SrPtI6 (R-3m)

This crystal was derived from SrPtBr6 (R-3m; itself a constructed crystal) by replacing Br by I.

r2SCAN+D3(BJ): meta-GGA DFT (our DFT code), gave the structure
HSE06+D3: hybrid DFT (VASP), relaxed for itself
rVV10: plane-wave DFT (VASP), relaxed for itself

Computing times, on virtual CPUs of a shared Intel Xeon server
Method | k-points | One run
r2SCAN+D3(BJ) (our DFT code) | 4×4×4 | 84 s on 1 CPU
r2SCAN+D3(BJ) (VASP) | 4×4×4 | not given
rVV10 (VASP) | 4×4×4 | not given
TASK (VASP) | 4×4×4 | not given
r2SCAN (Quantum ESPRESSO) | 4×4×4 | not given
HSE06+D3 (VASP) | 3×3×3 | not given
DD-RSH-CAM (VASP) | 2×2×2 | not given
One run is the wall time to compute the 8-atom cell from scratch, at fixed geometry with those k-points, plus any analysis of its bands, orbitals and charges, which differs between methods. One run of DD-RSH-CAM (VASP) leaves out the run for its permittivity. Semilocal runs correct the energies, forces and stresses of HSE06+D3 (VASP) for a coarse k-mesh, and a single run's time leaves them out.

A machine-learned potential finds that this structure, once disturbed, distorts and gains at least 45 meV per atom. Spin-orbit coupling is left out of the properties listed below, though the crystal holds I and Pt. The formation energy's elemental references include the I2 molecule. HSE06+D3 (VASP): In tests on layered crystals, this functional mostly had a layer's own lattice within 1%, but put the layers 2 to 3% too far apart. The HSE06+D3 k-mesh is coarse, which can put its gap about 0.05 eV off.

Band gap (eV): r2SCAN+D3(BJ) gives 0.47, HSE06+D3 gives 1.09, rVV10 gives 0.09
Formation energy (eV/atom): r2SCAN+D3(BJ) gives −1.044, rVV10 gives −1.018
Volume per atom (Å³): r2SCAN+D3(BJ) gives 43.07, HSE06+D3 gives 43.41, rVV10 gives 43.07
Harmonic-mean hole mass (m_e): r2SCAN+D3(BJ) gives 1.47, HSE06+D3 gives 1.66

In r2SCAN+D3(BJ) the gap is direct; the valence edge is mainly I p; the conduction edge is mainly I p and Pt d. Local-orbital LDA in the program SIESTA has no result, as it relaxes the parent to another structure.

At 0 K, the machine-learned potential PET-OMat-S+D3(BJ) finds it unstable, with imaginary vibration at the zone centre (down to 44i cm⁻¹).

data_SrPtI6
_symmetry_space_group_name_H-M 'R-3m'
_symmetry_Int_Tables_number 166
_cell_length_a 12.246
_cell_length_b 12.246
_cell_length_c 7.958
_cell_angle_alpha 90
_cell_angle_beta 90
_cell_angle_gamma 120
loop_
_atom_site_label
_atom_site_fract_x
_atom_site_fract_y
_atom_site_fract_z
I1 0.2094 0.1047 0.3078
Sr1 0 0 0
Pt1 0 0 0.5

Sr has 6 I at 3.31 Å; Pt has 6 I at 2.70 Å.